Relaxed point defects in MgB7 (Imma)

Each is one defect in a periodic cell, named by the atoms that it adds and removes. Nearby atoms may have rearranged, and its site needn't be the most stable one. Unless it was free, the lattice is the bulk crystal's, which may come from another functional.

Na in place of one Mg atom (B224Mg31Na, charge -1), relaxed in r2SCAN:
256
Lattice="0 -10.4365 8.1004 0 10.4365 8.1004 -11.9145 0 8.1004" pbc="T T T"
B -0.926 -0.661 1.315
B 0.001 0.867 1.417
B -2.049 -0.665 2.727
Mg 0 -2.59 2.957
B 0.001 1.463 3.089
B 0 3.754 3.088
B -4.445 0.814 3.69
B -1.496 0.814 3.685
B -2.98 -1.738 3.85
B -2.966 1.732 4.255
B -4.449 -0.817 4.411
B -1.506 -0.817 4.413
B 0 -3.739 4.983
B -0.001 -1.484 4.991
B -3.902 0.66 5.373
B -2.046 0.653 5.379
B -2.046 4.566 5.379
B -2.979 -4.356 5.478
B -2.979 -0.866 5.475
Mg -4.467 -2.608 6.074
Mg -1.491 -2.61 6.076
B 0.001 -4.356 6.667
B -5.957 -0.864 6.676
B -0.001 -0.874 6.685
B 0.001 6.092 6.685
B -0.928 -5.883 6.773
B -0.934 0.642 6.791
B -6.882 0.664 6.779
B -5.027 0.662 6.777
B -0.933 4.576 6.79
Mg -2.852 2.61 6.99
B -2.98 -3.742 7.165
B -2.98 -1.483 7.168
B -4.487 -4.404 7.74
B -1.471 -4.404 7.733
B -10.443 -0.814 7.733
B -7.428 -0.814 7.74
B -4.485 -0.816 7.74
B -1.469 -0.823 7.75
B -4.485 6.034 7.741
B -1.47 6.041 7.749
B 0 -8.701 7.891
B 0 -6.953 7.892
B -5.955 1.735 7.901
B -0.001 1.727 7.903
B -5.955 3.484 7.901
B 0 3.493 7.904
B -5.958 -3.483 8.301
B 0 -3.487 8.296
B -5.957 -1.735 8.302
B 0 -1.745 8.312
B 0 6.963 8.311
B 0 8.705 8.296
B -4.486 -6.035 8.463
B -1.469 -6.034 8.456
B -10.445 0.816 8.456
B -7.428 0.817 8.463
B -4.485 0.816 8.461
B -1.47 0.802 8.472
B -4.484 4.403 8.462
B -1.469 4.417 8.471
B -2.975 -8.959 9.037
B -2.976 -6.696 9.037
B -8.938 1.478 9.038
B -2.978 1.476 9.037
B -8.939 3.741 9.037
B -2.979 3.742 9.036
Mg -8.949 -2.601 9.195
Mg -2.966 -2.619 9.194
Mg -2.965 7.835 9.194
B -6.884 -4.555 9.424
B -5.03 -4.554 9.424
B -0.926 -4.556 9.415
B -10.988 -0.661 9.415
B -6.884 -0.664 9.424
B -5.03 -0.663 9.424
B -0.925 -0.675 9.436
B -6.884 5.883 9.423
B -5.03 5.882 9.424
B -0.925 5.894 9.435
B -5.957 -6.081 9.528
B -0.001 -6.084 9.517
B -5.958 0.864 9.528
B 0 0.858 9.531
B -5.959 4.355 9.528
B -0.001 4.361 9.531
Mg -4.459 -7.827 10.135
Mg -1.484 -7.828 10.143
Mg -10.431 2.609 10.143
Mg -7.455 2.609 10.136
Mg -4.47 2.609 10.122
Mg -1.485 2.609 10.119
B -2.975 -9.578 10.727
B -2.976 -6.078 10.727
B -8.939 0.859 10.727
B -2.979 0.863 10.726
B -8.94 4.359 10.727
B -2.98 4.354 10.726
B -9.861 -4.552 10.833
B -8.008 -4.555 10.83
B -3.906 -4.551 10.828
B -2.05 -4.553 10.827
B -9.865 -0.665 10.828
B -8.009 -0.667 10.828
B -3.907 -0.663 10.83
B -2.054 -0.666 10.833
B -8.009 5.885 10.828
B -3.907 5.881 10.83
B -2.054 5.884 10.833
B -3.905 9.769 10.828
Mg -5.958 -2.608 11.061
Mg -0.001 -2.626 11.057
Mg -5.957 7.829 11.061
B -5.955 -8.959 11.216
B -5.956 -6.695 11.216
B -5.958 1.477 11.216
B 0.001 1.477 11.219
B -5.959 3.741 11.216
B 0 3.742 11.219
B -10.405 -6.033 11.79
B -7.463 -6.035 11.791
B -4.444 -6.032 11.79
B -1.495 -6.033 11.785
B -10.419 0.814 11.786
B -7.47 0.813 11.791
B -4.452 0.816 11.791
B -1.509 0.814 11.79
B -10.419 4.404 11.786
B -7.47 4.404 11.79
B -4.451 4.402 11.791
B -1.509 4.403 11.79
B -2.98 -3.479 11.949
B -8.935 6.958 11.95
B -8.934 -3.485 11.953
B -8.935 -1.739 11.95
B -2.981 -1.733 11.954
B -2.981 6.952 11.953
B -8.934 -6.954 12.352
B -2.966 -6.951 12.355
B -8.948 1.732 12.355
B -2.98 1.735 12.351
B -8.948 3.486 12.356
B -2.98 3.483 12.352
B -10.406 -4.403 12.514
B -7.464 -4.404 12.514
B -4.449 -4.4 12.511
B -1.506 -4.401 12.512
B -10.409 -0.817 12.513
B -7.465 -0.818 12.511
B -4.451 -0.814 12.514
B -1.508 -0.815 12.514
B -10.409 6.036 12.513
B -7.466 6.036 12.511
B -4.451 6.033 12.514
B -1.509 6.033 12.514
B -5.956 -3.743 13.088
B 0 -3.734 13.091
B -5.958 -1.476 13.088
B -0.001 -1.479 13.083
B -5.958 6.695 13.088
B -5.957 8.96 13.088
Mg -5.914 -7.829 13.249
Mg -6.003 2.608 13.25
Mg 0 2.608 13.249
Na -11.912 2.609 13.355
B -8.007 -9.771 13.475
B -9.861 -5.882 13.473
B -8.007 -5.883 13.475
B -3.902 -5.878 13.473
B -9.868 0.653 13.48
B -8.012 0.66 13.474
B -3.908 0.665 13.475
B -2.053 0.664 13.472
B -9.868 4.566 13.48
B -8.012 4.559 13.473
B -3.908 4.553 13.475
B -2.053 4.554 13.472
B -8.934 -4.356 13.579
B -2.978 -4.352 13.575
B -8.937 -0.867 13.575
B -2.98 -0.862 13.579
B -8.935 6.085 13.575
B -8.935 9.575 13.579
Mg -10.424 -2.609 14.176
Mg -7.447 -2.608 14.175
Mg -4.467 -2.611 14.175
Mg -1.491 -2.609 14.176
Mg -10.424 7.828 14.176
Mg -7.447 7.826 14.175
B -5.956 -4.355 14.776
B -5.958 -0.863 14.776
B -0.001 -0.862 14.768
B -5.957 6.082 14.776
B -10.987 -5.883 14.873
B -6.882 -5.883 14.879
B -5.027 -5.881 14.878
B -10.982 0.642 14.891
B -6.888 0.662 14.878
B -5.032 0.664 14.879
B -0.928 0.664 14.873
B -10.981 4.576 14.891
B -6.887 4.556 14.878
B -5.032 4.554 14.88
Mg -8.943 -7.826 15.117
Mg -9.07 2.609 15.091
Mg -2.973 2.61 15.116
B -8.934 -3.742 15.265
B -2.979 -3.735 15.268
B -8.936 -1.483 15.269
B -2.981 -1.476 15.265
B -8.934 6.702 15.269
B -8.934 8.961 15.265
B -10.443 -4.405 15.833
B -7.428 -4.404 15.84
B -10.445 -0.823 15.849
B -7.429 -0.816 15.841
B -4.486 -0.815 15.84
B -1.471 -0.814 15.833
B -10.445 6.041 15.85
B -7.429 6.034 15.841
B -5.96 1.735 16.001
B -5.96 3.484 16.002
B -5.957 -3.484 16.402
B -5.958 -1.735 16.402
B -10.445 -6.034 16.557
B -7.428 -6.034 16.563
B -10.446 0.802 16.572
B -7.43 0.816 16.562
B -4.486 0.817 16.563
B -1.469 0.816 16.556
B -10.445 4.417 16.572
B -7.43 4.403 16.562
B -8.936 1.476 17.137
B -8.937 3.742 17.137
Mg -8.949 -2.619 17.295
B -10.989 -4.556 17.515
B -10.989 -0.675 17.536
B -6.884 -0.663 17.525
B -5.03 -0.664 17.524
B -10.989 5.894 17.536
B -5.956 0.864 17.628
Mg -10.43 2.609 18.22
Mg -7.444 2.609 18.222
B -8.935 0.864 18.826
B -8.936 4.354 18.826
B -9.865 -4.553 18.928
B -9.861 -0.666 18.933
B -8.007 -0.663 18.931
B -10.406 0.815 19.89
B -7.463 0.816 19.891
B -8.934 -1.733 20.054
B -8.934 1.735 20.451
B -10.406 -0.814 20.614
B -7.463 -0.814 20.615
B -9.861 0.665 21.573
B -10.987 0.664 22.973

Na in place of one Mg atom (B224Mg31Na, atomic moments summing to 0.6 μB), relaxed in r2SCAN:
256
Lattice="0 -10.4365 8.1004 0 10.4365 8.1004 -11.9145 0 8.1004" pbc="T T T"
B -0.933 -0.653 1.31
B 0 0.875 1.363
B -2.057 -0.664 2.722
Mg 0 -2.629 2.953
B 0 1.255 3.063
B -4.447 0.816 3.688
B -1.527 0.799 3.695
B -2.981 -1.739 3.845
B -2.967 1.734 4.255
B -4.45 -0.817 4.409
B -1.508 -0.825 4.416
B 0.001 -3.74 4.983
B -0.001 -1.492 4.986
Na -0.002 2.609 5.223
B -2.051 0.648 5.387
B -3.903 0.66 5.374
B -2.051 4.572 5.387
B -2.98 -4.357 5.478
B -2.983 -0.87 5.476
Mg -4.471 -2.61 6.078
Mg -1.491 -2.612 6.078
B 0.001 -4.357 6.668
B -5.958 -0.861 6.675
B -0.001 -0.876 6.683
B 0.001 6.095 6.683
B -0.93 -5.883 6.766
B -0.932 0.641 6.789
B -6.883 0.666 6.779
B -5.028 0.665 6.777
B -0.932 4.577 6.788
Mg -2.842 2.61 7.007
B -2.981 -3.741 7.166
B -2.98 -1.482 7.165
B -4.486 -4.406 7.74
B -1.474 -4.405 7.727
B -10.44 -0.812 7.727
B -7.428 -0.811 7.74
B -4.486 -0.814 7.739
B -1.469 -0.824 7.747
B -4.486 6.033 7.739
B -1.47 6.043 7.747
B 0 -8.697 7.876
B 0 -6.957 7.877
B -5.955 1.736 7.9
B 0 1.727 7.899
B -5.955 3.484 7.901
B 0 3.493 7.9
B -5.957 -3.483 8.301
B 0 -3.492 8.299
B -5.957 -1.735 8.301
B 0 -1.747 8.313
B 0 6.966 8.313
B 0 8.711 8.299
B -1.479 -6.039 8.444
B -10.435 0.822 8.445
B -4.485 -6.036 8.464
B -7.429 0.819 8.464
B -4.485 0.817 8.46
B -1.47 0.803 8.47
B -4.485 4.402 8.461
B -1.469 4.417 8.469
B -2.972 -8.947 9.038
B -2.973 -6.707 9.038
B -8.941 1.49 9.038
B -2.978 1.473 9.037
B -8.942 3.73 9.038
B -2.979 3.746 9.036
Mg -8.924 -2.621 9.192
Mg -2.991 -2.598 9.192
Mg -2.991 7.815 9.193
B -6.884 -4.555 9.423
B -5.031 -4.554 9.423
B -0.933 -4.564 9.411
B -10.981 -0.653 9.411
B -6.883 -0.663 9.423
B -5.03 -0.662 9.423
B -0.926 -0.673 9.433
B -6.883 5.883 9.422
B -5.03 5.882 9.423
B -0.926 5.893 9.433
B -5.957 -6.081 9.527
B 0 -6.092 9.464
B -5.957 0.864 9.528
B 0.001 0.86 9.528
B -5.958 4.355 9.527
B 0 4.36 9.528
Mg -4.471 -7.827 10.123
Mg -7.443 2.61 10.124
Mg -4.469 2.61 10.121
Mg -1.486 2.61 10.121
Mg -1.476 -7.827 10.168
Mg -10.438 2.61 10.169
B -2.982 -9.577 10.72
B -2.983 -6.077 10.721
B -8.931 0.86 10.721
B -2.979 0.864 10.725
B -8.932 4.359 10.72
B -2.98 4.355 10.725
B -9.861 -4.552 10.832
B -8.007 -4.556 10.829
B -3.911 -4.551 10.827
B -2.057 -4.554 10.823
B -9.857 -0.664 10.823
B -8.003 -0.667 10.827
B -3.907 -0.662 10.829
B -2.053 -0.665 10.832
B -8.003 5.886 10.827
B -3.908 5.881 10.83
B -2.054 5.884 10.832
B -3.911 9.77 10.827
Mg -5.957 -2.607 11.059
Mg 0 -2.586 11.054
Mg -5.957 7.829 11.059
B -5.956 -8.958 11.217
B -5.956 -6.696 11.217
B 0 -6.472 11.163
B -5.958 1.479 11.217
B 0.001 1.473 11.214
B -5.959 3.741 11.217
B 0 3.747 11.214
B -10.405 -6.033 11.788
B -7.463 -6.035 11.79
B -4.446 -6.033 11.789
B -1.527 -6.017 11.796
B -10.387 0.799 11.796
B -7.468 0.816 11.789
B -4.452 0.817 11.79
B -1.509 0.816 11.788
B -10.387 4.42 11.796
B -7.468 4.403 11.788
B -4.451 4.402 11.79
B -1.509 4.403 11.788
B -2.981 -3.478 11.945
B -8.933 -1.739 11.946
B -8.933 6.959 11.946
B -8.933 -3.485 11.952
B -2.981 -1.732 11.952
B -2.981 6.952 11.952
B -8.934 -6.954 12.35
B -2.98 1.736 12.349
B -2.98 3.483 12.349
B -2.967 -6.951 12.356
B -8.948 1.733 12.355
B -8.948 3.486 12.356
B -10.405 -4.404 12.514
B -7.463 -4.404 12.513
B -4.45 -4.399 12.51
B -1.509 -4.391 12.516
B -10.405 -0.825 12.516
B -7.464 -0.818 12.51
B -4.451 -0.813 12.513
B -1.509 -0.813 12.514
B -10.406 6.045 12.516
B -7.465 6.037 12.51
B -4.451 6.033 12.514
B -1.51 6.032 12.514
B -5.956 -3.742 13.087
B 0.001 -3.726 13.087
B -5.958 -1.475 13.086
B -0.001 -1.478 13.083
B -5.957 6.695 13.087
B -5.957 8.961 13.087
Mg 0.001 2.609 13.229
Mg -5.934 -7.828 13.253
Mg -5.979 2.609 13.253
B -8.007 -9.77 13.474
B -9.861 -5.884 13.47
B -8.007 -5.883 13.473
B -3.902 -5.877 13.475
B -9.863 0.647 13.487
B -8.012 0.66 13.475
B -3.907 0.666 13.474
B -2.053 0.667 13.47
B -9.863 4.572 13.487
B -8.012 4.56 13.474
B -3.907 4.553 13.474
B -2.053 4.553 13.47
B -8.933 -4.357 13.578
B -2.983 -4.347 13.576
B -8.932 -0.87 13.576
B -2.981 -0.86 13.578
B -8.931 6.089 13.576
B -8.934 9.576 13.578
Mg -10.424 -2.612 14.178
Mg -7.443 -2.61 14.179
Mg -4.471 -2.607 14.179
Mg -1.49 -2.605 14.178
Mg -10.424 7.831 14.178
Mg -7.443 7.829 14.179
B -5.957 -4.356 14.775
B -5.958 -0.861 14.775
B 0 -0.861 14.768
B -5.957 6.08 14.775
B -10.984 -5.883 14.867
B -6.883 -5.884 14.879
B -5.027 -5.882 14.877
B -10.983 0.642 14.889
B -6.887 0.665 14.877
B -5.031 0.666 14.88
B -0.93 0.666 14.867
B -10.982 4.577 14.889
B -6.887 4.554 14.877
B -5.031 4.553 14.88
Mg -8.919 -7.826 15.104
Mg -9.07 2.611 15.107
Mg -2.995 2.611 15.104
B -8.932 -3.741 15.267
B -2.979 -3.734 15.266
B -8.935 -1.482 15.266
B -2.982 -1.476 15.266
B -8.934 6.702 15.266
B -8.933 8.961 15.266
B -10.44 -4.405 15.828
B -7.428 -4.406 15.84
B -10.445 -0.824 15.847
B -7.428 -0.814 15.84
B -4.486 -0.812 15.84
B -1.474 -0.812 15.827
B -10.445 6.043 15.848
B -7.428 6.033 15.839
B -5.959 1.736 16.001
B -5.96 3.484 16.001
B -5.957 -3.483 16.401
B -5.957 -1.735 16.401
B -10.435 -6.039 16.545
B -1.479 0.822 16.545
B -7.429 -6.035 16.564
B -10.445 0.803 16.57
B -7.429 0.817 16.561
B -4.486 0.818 16.564
B -10.444 4.416 16.57
B -7.429 4.403 16.561
B -8.935 1.473 17.137
B -8.936 3.746 17.137
Mg -8.924 -2.598 17.293
B -10.981 -4.564 17.511
B -10.988 -0.673 17.533
B -6.884 -0.662 17.523
B -5.031 -0.664 17.523
B -10.989 5.893 17.534
B -5.956 0.865 17.628
Mg -10.428 2.61 18.22
Mg -7.445 2.61 18.222
B -8.935 0.864 18.825
B -8.936 4.355 18.825
B -9.857 -4.554 18.923
B -9.861 -0.665 18.932
B -8.007 -0.662 18.93
B -10.405 0.816 19.888
B -7.463 0.817 19.891
B -8.933 -1.732 20.052
B -8.934 1.736 20.45
B -10.405 -0.813 20.615
B -7.463 -0.813 20.614
B -9.861 0.667 21.57
B -10.985 0.666 22.967

One interstitial H atom (B56HMg8), relaxed in r2SCAN with the lattice free:
65
Lattice="-11.9155 0.001 0 8.9371 -5.2556 4.053 -17.8741 10.5113 0" pbc="T T T"
B -17.886 6.999 0.208
B -11.912 7.005 0.209
B -23.828 8.764 0.208
B -17.887 8.757 0.209
B -10.443 0.813 0.353
B -7.431 0.816 0.362
B -4.5 0.832 0.363
B -1.474 0.83 0.354
B -19.34 4.42 0.363
B -16.409 4.436 0.362
B -13.397 4.439 0.353
B -10.451 4.421 0.354
B -8.943 1.471 0.937
B -2.981 1.485 0.929
B -14.897 3.781 0.937
B -8.943 3.765 0.929
Mg -14.899 7.881 1.094
B -6.887 -0.668 1.321
B -5.035 -0.659 1.325
B -0.939 -0.666 1.32
B 0.929 -0.675 1.316
B -18.805 5.911 1.325
B -16.953 5.92 1.321
B -12.854 5.926 1.316
B -10.985 5.917 1.32
Mg -20.857 7.882 1.306
B -11.916 0.864 1.384
B -5.966 0.875 1.421
B -17.874 4.376 1.421
B -11.924 4.388 1.384
Mg -13.412 2.63 2.03
Mg -10.428 2.622 2.03
Mg -7.451 2.622 2.024
Mg -4.474 2.629 2.024
B -8.935 0.861 2.622
B -2.99 0.87 2.619
B -14.905 4.391 2.622
B -8.935 4.381 2.619
B -9.863 -0.679 2.72
B -8.003 -0.672 2.725
B -3.924 -0.663 2.722
B -2.059 -0.668 2.718
B -21.781 5.92 2.718
B -19.916 5.915 2.722
B -15.837 5.924 2.725
B -13.977 5.93 2.72
Mg 0.078 -2.666 2.948
Mg -6.044 -2.593 2.948
B -11.919 1.279 3.102
B -5.963 1.479 3.113
B -17.877 3.773 3.113
B -11.921 3.973 3.102
H -11.92 2.626 3.345
B -10.382 0.781 3.691
B -7.472 0.817 3.686
B -4.453 0.824 3.681
B -1.541 0.786 3.685
B -19.387 4.427 3.681
B -16.368 4.434 3.686
B -13.458 4.471 3.691
B -10.383 4.465 3.685
B -2.979 -3.508 3.828
B 2.972 -3.506 3.834
B -2.987 -1.751 3.828
B 2.978 -1.755 3.834

One interstitial O atom (B112Mg16O), relaxed in r2SCAN with the lattice free:
129
Lattice="-6.0045 0 8.186 5.9283 0 8.13 17.8992 10.4317 -0.0839" pbc="T T T"
B 11.937 6.948 0.137
B 7.442 4.395 0.329
B 1.422 0.785 0.471
B 2.965 1.468 0.938
B 11.006 5.89 1.277
B 16.968 9.705 1.264
Mg 4.472 2.595 2.018
B 2.986 0.854 2.643
B 8.948 4.36 2.595
B 9.872 5.89 2.703
B 15.843 9.705 2.659
Mg 11.935 7.845 2.956
B 5.966 3.744 3.084
B 1.513 0.805 3.713
B 7.475 4.396 3.665
B 14.905 8.677 3.803
B 8.961 3.469 4.196
B 2.979 1.73 4.27
B 2.974 3.475 4.264
B 16.394 9.591 4.342
B 7.463 6.023 4.403
B 10.409 6.029 4.396
B 13.43 6.021 4.381
B 13.446 9.639 4.351
B 19.404 9.608 4.361
B 17.889 8.939 4.938
B 11.92 6.672 4.976
B 11.928 9.013 4.988
Mg 6.013 2.71 5.124
B -2.004 0.649 5.334
B 2.04 0.662 5.401
B 3.893 0.669 5.413
B 3.899 4.542 5.39
B 8.006 4.544 5.36
B 9.864 4.538 5.353
B 14.914 9.584 5.415
B 8.932 6.066 5.466
Mg 16.379 7.824 6.047
Mg 10.426 7.824 6.062
Mg 13.403 7.834 6.055
B 17.871 9.567 6.627
B 5.941 6.066 6.699
B 11.909 6.068 6.668
B 11.892 9.584 6.694
B -0.953 0.669 6.808
B 0.9 0.662 6.82
B 5.009 4.538 6.812
B 6.867 4.544 6.806
B 10.974 4.542 6.775
B 4.944 0.649 6.887
Mg 8.86 2.71 7.042
Mg 2.977 2.588 7.055
B 14.886 6.672 7.134
B 14.878 9.013 7.121
B 8.924 6.679 7.162
B 10.43 6.022 7.736
B 13.376 6.021 7.729
B 16.392 9.627 7.698
B 19.335 9.608 7.692
B 7.41 6.023 7.762
B 13.36 9.639 7.758
B -0.039 1.73 7.951
B 5.912 3.469 7.969
B 5.837 1.714 8.073
B 11.903 6.938 8.295
B 11.901 8.677 8.306
B 17.859 8.694 8.255
B -1.524 0.816 8.509
B 1.428 0.805 8.508
B 4.454 4.407 8.505
B 7.398 4.396 8.5
B 10.423 4.395 8.47
B 4.413 0.77 8.553
B 2.931 1.453 9.081
B 2.947 3.743 9.09
B 8.907 3.743 9.081
Mg 8.924 7.808 9.203
Mg 14.871 7.845 9.153
B 10.967 5.875 9.429
B 12.827 5.876 9.421
B 16.928 9.763 9.395
B 18.784 9.752 9.376
B 11.894 4.35 9.528
B 6.86 5.884 9.457
B 12.814 9.733 9.466
B 5.9 0.818 9.632
B -0.046 0.854 9.578
B 5.925 4.36 9.57
Mg 1.454 2.603 10.172
Mg 4.434 2.6 10.176
Mg 7.414 2.603 10.179
B 2.969 0.818 10.719
B 8.907 4.35 10.767
B 13.941 5.884 10.838
B 19.92 9.733 10.773
B 15.806 9.763 10.844
B 7.975 5.876 10.874
B 9.834 5.875 10.866
B 13.95 9.752 10.863
Mg 11.877 7.808 11.092
B -0.025 1.468 11.283
B 5.937 1.453 11.27
B 5.922 3.743 11.261
B 1.518 0.785 11.75
B 4.456 0.77 11.798
B 4.415 4.407 11.846
B 7.431 4.395 11.836
B 10.379 4.395 11.825
B -1.54 0.816 11.898
B 8.898 6.938 12
B 14.868 6.948 11.972
B 14.875 8.694 11.984
B 3.031 1.714 12.278
B 16.342 9.627 12.541
B 10.371 6.022 12.559
B 11.877 6.679 13.133
B 2.169 0.684 13.332
Mg 5.891 2.588 13.296
B 7.967 4.54 13.527
B 8.893 6.068 13.627
B 14.863 9.567 13.612
Mg 13.365 7.812 14.213
O 1.432 1.493 14.268
B 6.83 4.54 14.954
B 0.695 0.684 15.205
B 14.845 8.939 15.301
B 10.393 6.029 15.899
B 16.34 9.591 15.897
B 5.895 3.475 16.087

One interstitial N atom (B112Mg16N), relaxed in r2SCAN with the lattice free:
129
Lattice="-6.0084 0 8.1974 5.9261 0 8.1368 17.9018 10.444 -0.0908" pbc="T T T"
B 11.926 6.963 0.129
B 7.43 4.397 0.319
B 1.407 0.786 0.479
B 2.952 1.462 0.94
B 10.996 5.905 1.269
B 16.958 9.697 1.258
Mg 4.461 2.596 2.009
B 2.976 0.858 2.645
B 8.939 4.372 2.584
B 15.834 9.697 2.64
B 9.861 5.905 2.689
Mg 11.934 7.879 2.963
B 5.955 3.752 3.074
B 1.503 0.808 3.711
B 7.466 4.407 3.655
B 14.895 8.679 3.785
B 8.956 3.474 4.177
B 2.969 1.733 4.272
B 2.963 3.478 4.265
B 13.447 9.645 4.332
B 16.385 9.593 4.322
B 7.454 6.036 4.394
B 10.394 6.039 4.384
B 13.426 6.026 4.369
B 19.394 9.62 4.353
B 17.878 8.948 4.927
B 11.912 6.645 4.975
B 11.922 9.075 4.997
Mg 6.078 2.72 5.113
B -2.001 0.646 5.31
B 9.849 4.546 5.343
B 2.025 0.662 5.398
B 3.878 0.669 5.419
B 3.892 4.55 5.387
B 7.993 4.565 5.352
B 14.904 9.595 5.381
B 8.921 6.08 5.453
Mg 16.362 7.837 6.043
Mg 13.391 7.85 6.047
Mg 10.421 7.837 6.052
B 17.861 9.581 6.619
B 5.928 6.08 6.702
B 11.896 6.074 6.672
B 11.879 9.595 6.714
B -0.964 0.669 6.797
B 0.889 0.662 6.818
B 4.999 4.546 6.813
B 6.856 4.565 6.803
B 10.957 4.55 6.769
B 4.915 0.646 6.906
Mg 3.01 2.588 7.032
Mg 8.77 2.72 7.043
B 14.871 6.645 7.12
B 14.861 9.075 7.098
B 8.913 6.689 7.155
B 10.416 6.029 7.732
B 13.357 6.026 7.726
B 16.383 9.646 7.686
B 19.323 9.62 7.681
B 7.394 6.036 7.762
B 13.336 9.645 7.763
B -0.055 1.733 7.944
B 5.893 3.474 7.978
B 5.812 1.712 8.092
B 17.844 8.708 8.248
B 11.89 6.944 8.294
B 11.888 8.679 8.31
B -1.542 0.822 8.507
B 1.411 0.808 8.505
B 4.44 4.417 8.509
B 7.382 4.407 8.5
B 10.408 4.399 8.468
B 4.4 0.758 8.578
B 2.91 1.461 9.073
B 2.931 3.74 9.083
B 8.894 3.752 9.081
Mg 14.849 7.879 9.132
Mg 8.918 7.817 9.2
B 10.953 5.879 9.426
B 12.814 5.88 9.418
B 16.915 9.781 9.387
B 18.771 9.767 9.365
B 11.88 4.355 9.521
B 6.847 5.896 9.46
B 12.803 9.736 9.471
B 5.877 0.806 9.639
B -0.062 0.858 9.571
B 5.909 4.372 9.571
Mg 1.44 2.606 10.181
Mg 4.42 2.605 10.176
Mg 7.4 2.606 10.172
B 2.963 0.806 10.713
B 8.895 4.355 10.771
B 13.928 5.896 10.832
B 19.906 9.736 10.761
B 15.794 9.781 10.845
B 7.96 5.88 10.874
B 9.822 5.879 10.867
B 13.938 9.767 10.867
Mg 11.856 7.817 11.092
B -0.038 1.462 11.276
B 5.929 1.461 11.279
B 5.909 3.74 11.27
B 1.507 0.786 11.737
B 4.44 0.758 11.775
B 4.4 4.417 11.843
B 7.418 4.397 11.836
B 10.366 4.399 11.825
B -1.552 0.822 11.906
B 8.885 6.944 11.998
B 14.857 6.963 11.966
B 14.865 8.708 11.984
B 3.027 1.712 12.261
B 16.326 9.646 12.545
B 10.358 6.029 12.56
B 11.862 6.689 13.138
Mg 5.83 2.588 13.321
B 2.15 0.721 13.355
B 7.951 4.546 13.53
B 8.878 6.074 13.62
B 14.848 9.581 13.613
Mg 13.35 7.823 14.215
N 1.416 1.519 14.275
B 6.815 4.546 14.96
B 0.682 0.721 15.196
B 14.831 8.948 15.305
B 10.381 6.039 15.909
B 16.324 9.593 15.909
B 5.876 3.478 16.088

One interstitial Fe atom (B112FeMg16, net moment 2 μB), relaxed in r2SCAN with the lattice free:
129
Lattice="-5.9673 0.0103 8.1274 5.9673 0.0103 8.1274 17.902 10.4734 0.0132" pbc="T T T"
B 11.934 6.994 0.22
B 1.471 0.811 0.361
B 7.439 4.424 0.363
B 2.977 1.47 0.929
B 11.01 5.921 1.336
B 16.972 9.803 1.334
Mg 4.47 2.611 1.989
B 2.981 0.866 2.621
B 8.959 4.382 2.622
B 9.891 5.919 2.739
B 15.844 9.808 2.741
Mg 11.934 7.84 2.979
B 5.967 3.688 3.117
B 1.512 0.817 3.689
B 7.513 4.401 3.661
B 14.915 8.738 3.864
B 2.977 1.747 4.247
B 2.948 3.502 4.249
B 8.986 3.502 4.249
B 7.501 6.087 4.412
B 10.427 6.066 4.43
B 13.441 6.066 4.43
B 13.444 9.656 4.426
B 16.384 9.664 4.429
B 19.42 9.664 4.429
Fe 5.967 4.668 5.027
B 11.934 6.718 5.012
B 11.934 9.003 5.012
B 17.902 9.038 5.011
Mg 5.967 2.176 5.141
B -2.057 0.672 5.376
B 2.057 0.672 5.376
B 3.912 0.666 5.374
B 3.877 4.569 5.386
B 8.057 4.569 5.386
B 9.891 4.574 5.39
B 8.961 6.114 5.489
B 14.912 9.615 5.494
Mg 10.443 7.859 6.101
Mg 13.426 7.859 6.101
Mg 16.403 7.88 6.111
B 5.967 6.133 6.725
B 11.934 6.111 6.703
B 11.934 9.606 6.712
B 17.902 9.624 6.703
B -0.932 0.676 6.786
B 0.931 0.676 6.786
B 5.034 0.653 6.812
B 11.008 4.582 6.804
B 5.019 4.572 6.852
B 6.915 4.572 6.852
Mg 3.017 2.665 7.033
Mg 8.917 2.665 7.033
B 8.954 6.718 7.186
B 14.915 6.718 7.186
B 14.913 9.01 7.19
B 7.44 6.078 7.779
B 10.465 6.063 7.764
B 13.404 6.063 7.764
B 13.406 9.659 7.775
B 16.427 9.669 7.764
B 19.377 9.669 7.764
B 5.967 1.749 7.94
B 0 1.75 7.911
B 5.967 3.51 7.985
B 11.934 6.984 8.333
B 11.934 8.736 8.339
B 17.902 8.748 8.331
B -1.475 0.825 8.471
B 1.475 0.825 8.471
B 4.496 0.821 8.488
B 4.491 4.437 8.501
B 7.443 4.437 8.501
B 10.462 4.434 8.491
B 2.989 1.48 9.056
B 2.987 3.783 9.07
B 8.947 3.783 9.07
Mg 8.92 7.836 9.213
Mg 14.948 7.836 9.213
B 16.971 9.818 9.448
B 18.832 9.818 9.448
B 0 0.865 9.528
B 6.892 5.931 9.463
B 11.003 5.912 9.455
B 12.866 5.912 9.455
B 12.864 9.814 9.461
B 5.967 0.869 9.553
B 5.967 4.393 9.571
B 11.934 4.386 9.563
Mg 1.496 2.622 10.116
Mg 4.479 2.633 10.159
Mg 7.454 2.633 10.159
B 2.985 0.876 10.748
B 8.942 4.393 10.749
B 9.862 5.93 10.848
B 14.006 5.93 10.848
B 8.01 5.929 10.866
B 13.992 9.818 10.868
B 15.849 9.817 10.863
B 19.955 9.817 10.863
Mg 11.934 7.928 11.074
B 0 1.477 11.182
B 5.967 1.481 11.244
B 5.967 3.79 11.249
B -1.515 0.823 11.798
B 1.515 0.823 11.798
B 4.455 0.827 11.817
B 4.462 4.441 11.823
B 7.472 4.441 11.823
B 10.388 4.411 11.788
B 8.94 7.002 11.983
B 14.929 7.002 11.983
B 14.921 8.748 11.991
B 2.989 1.757 12.374
B 10.4 6.098 12.539
B 16.391 9.667 12.553
B 11.934 6.768 13.134
Mg 5.967 2.65 13.271
B 2.055 0.676 13.502
B 8.011 4.584 13.517
B 8.94 6.125 13.616
B 14.924 9.625 13.621
Mg 13.433 7.891 14.239
B 0.933 0.664 14.94
B 6.893 4.592 14.932
B 14.923 9.02 15.318
B 10.461 6.088 15.907
B 16.43 9.67 15.903
B 5.967 3.517 16.055
